Relaxed crystal structures

K2ZnSnSe4 (I-4), relaxed in r2SCAN:
{"group": "I-4", "cell": {"a": 7.451, "c": 8.838}, "sites": [["K", "2b", 0, 0, 0.5], ["K", "2d", 0, 0.5, 0.75], ["Zn", "2a", 0, 0, 0], ["Sn", "2c", 0, 0.5, 0.25], ["Se", "8g", 0.1664, 0.2541, 0.1079]]}

Rb2ZnSnS4 (I-4), relaxed in PBEsol:
{"group": "I-4", "cell": {"a": 7.231, "c": 8.477}, "sites": [["Rb", "2b", 0, 0, 0.5], ["Rb", "2d", 0, 0.5, 0.75], ["Zn", "2a", 0, 0, 0], ["Sn", "2c", 0, 0.5, 0.25], ["S", "8g", 0.1523, 0.2529, 0.1094]]}

Cs2ZnSnSe4 (I-42m), relaxed in r2SCAN:
{"group": "I-42m", "cell": {"a": 8.671, "c": 6.962}, "sites": [["Cs", "4c", 0, 0.5, 0], ["Zn", "2a", 0, 0, 0], ["Sn", "2b", 0, 0, 0.5], ["Se", "8i", 0.1519, 0.1519, 0.2478]]}
